Relaxed structures from a DFT study of interstitial F next to interstitial O in SiC (P63mc); 4H polytype

They can include metastable forms, forms that only their symmetry keeps from distorting, and reference structures, such as a clean host or a free molecule. Many lattices were held, and may come from another functional. Learned potentials proposed many of the starting structures, and made any amorphous part.

A supercell with the defect (80 C, 1 F, 1 O and 80 Si atoms, net moment 1 μB), relaxed in HSE06:
162
Lattice="-6.1558 10.6622 0 7.6948 -2.6655 -10.0772 -12.3116 -5.3311 0" pbc="T T T"
Si -6.2 -0.045 -10.06
Si -3.077 -0.019 -10.072
Si 0.033 -0.032 -10.052
Si 1.535 2.662 -10.073
Si -4.735 2.538 -9.919
Si -1.424 2.543 -9.914
C -6.156 -5.33 -8.201
C -3.072 -5.333 -8.202
C -7.704 -2.669 -8.197
C -4.617 -2.661 -8.207
C -1.529 -2.666 -8.199
C 1.545 -2.669 -8.187
C 4.618 -2.666 -8.198
C -9.242 -0.004 -8.185
C -6.183 -0.015 -8.173
C -3.073 -0.005 -8.182
C 0.02 -0.015 -8.16
C 3.076 -0.002 -8.192
C -10.776 2.663 -8.197
C -7.7 2.654 -8.192
C 1.539 2.66 -8.177
C -6.146 5.326 -8.199
C -3.074 5.317 -8.206
C -0.004 5.327 -8.188
C -4.666 2.618 -8.071
C -1.49 2.621 -8.065
Si -4.617 -6.221 -7.575
Si 0.002 -3.559 -7.562
Si -6.16 -3.548 -7.585
Si -3.074 -3.549 -7.587
Si -4.625 -0.883 -7.572
Si -1.533 -0.895 -7.552
Si 4.611 -0.89 -7.576
Si -9.242 1.775 -7.559
Si 3.08 1.772 -7.556
Si -7.688 4.432 -7.578
Si 1.536 4.438 -7.552
Si -3.075 7.116 -7.553
Si -0.001 7.108 -7.56
Si -7.71 -0.9 -7.549
Si 1.549 -0.899 -7.542
Si -6.198 1.747 -7.499
Si 0.037 1.747 -7.49
Si -3.079 1.752 -7.509
Si -4.628 4.427 -7.547
Si -1.525 4.429 -7.542
C -7.714 -6.229 -5.697
C -9.233 -3.557 -5.659
C -6.162 -3.537 -5.705
C -3.075 -3.536 -5.706
C -10.777 -0.89 -5.656
C -7.706 -0.89 -5.656
C -4.622 -0.858 -5.692
C -1.538 -0.885 -5.657
C 1.541 -0.896 -5.651
C -12.315 1.779 -5.668
C -9.24 1.78 -5.665
C -10.774 4.45 -5.688
C -7.676 4.434 -5.698
C -4.613 4.445 -5.657
C -1.54 4.446 -5.653
C -6.157 7.107 -5.666
C -3.078 7.103 -5.664
C -6.18 1.772 -5.626
C -3.078 1.778 -5.632
C 0.019 1.766 -5.616
Si -6.186 -5.322 -5.115
Si -4.618 -2.631 -5.113
Si -9.204 5.341 -5.115
Si -10.762 -2.664 -5.021
Si -7.694 -2.664 -5.044
Si -1.54 -2.663 -5.048
Si -12.312 0.007 -5.034
Si -9.238 0.006 -5.035
Si -6.165 0.002 -5.035
Si -3.079 0.004 -5.037
Si 0.006 -0.009 -5.02
Si 3.079 -0.003 -5.038
Si -10.776 2.674 -5.042
Si -7.708 2.672 -5.026
Si -4.626 2.666 -5.03
Si -1.532 2.666 -5.027
Si -6.155 5.331 -5.041
Si -3.077 5.331 -5.031
Si -4.617 7.992 -5.036
Si -1.538 8 -5.04
C -4.616 -2.613 -3.26
C -12.39 5.369 -3.272
C -9.158 5.371 -3.272
C -6.158 0.014 -3.151
C -3.077 0.015 -3.152
C -13.852 2.671 -3.153
C -10.775 2.661 -3.161
C -7.69 8.009 -3.152
C -9.241 -5.33 -3.146
C -10.766 -2.66 -3.138
C -7.698 -2.653 -3.149
C -12.313 0.004 -3.148
C -9.233 0.008 -3.147
C 0 0 -3.137
C -7.703 2.681 -3.143
C -4.619 2.674 -3.144
C -1.535 2.673 -3.143
C -6.151 5.335 -3.148
C -3.077 5.334 -3.147
C -4.619 7.995 -3.148
Si -10.774 6.222 -2.784
Si -6.151 -1.761 -2.554
Si -3.079 -1.761 -2.555
Si -10.771 -4.44 -2.518
Si -7.698 -4.433 -2.54
Si -12.307 -1.769 -2.519
Si -9.229 -1.766 -2.518
Si -13.851 0.897 -2.522
Si -10.772 0.899 -2.527
Si -7.696 0.907 -2.523
Si -4.618 0.899 -2.523
Si -1.535 0.898 -2.522
Si -15.389 3.551 -2.522
Si -12.309 3.591 -2.517
Si -9.242 3.596 -2.513
Si -6.162 3.559 -2.517
Si -3.078 3.559 -2.519
Si -7.692 6.23 -2.54
Si -4.616 6.22 -2.52
Si -6.155 8.888 -2.517
F -10.776 4.749 -1.757
O -10.768 6.867 -1.153
C -10.766 -4.446 -0.624
C -12.303 -1.775 -0.627
C -9.221 -1.783 -0.625
C -6.171 -1.726 -0.639
C -13.867 0.865 -0.626
C -10.769 0.879 -0.629
C -7.689 0.885 -0.625
C -4.613 0.9 -0.625
C -1.523 0.907 -0.629
C -15.404 3.544 -0.624
C -12.379 3.483 -0.584
C -9.172 3.493 -0.581
C -6.15 3.555 -0.618
C -3.077 3.551 -0.626
C -13.823 6.207 -0.62
C -7.723 6.212 -0.617
C -4.627 6.218 -0.623
C -9.207 8.944 -0.639
C -6.165 8.88 -0.623
C -10.773 5.986 -0.071
Si -13.842 -2.656 -0.009
Si -10.767 -2.667 -0.009
Si -7.682 -2.668 -0.006
Si -12.313 0 -0.014
Si -9.228 -0.003 -0.009
Si -6.162 0.03 -0.001
Si -3.058 0.041 -0.007
Si 0.002 -0.002 -0.006
Si -4.614 2.672 -0.004
Si -15.392 5.32 -0.005
Si -3.091 5.321 -0.007
Si -7.704 7.997 0
Si -4.629 7.993 0.001
Si -10.768 8.208 -0.01
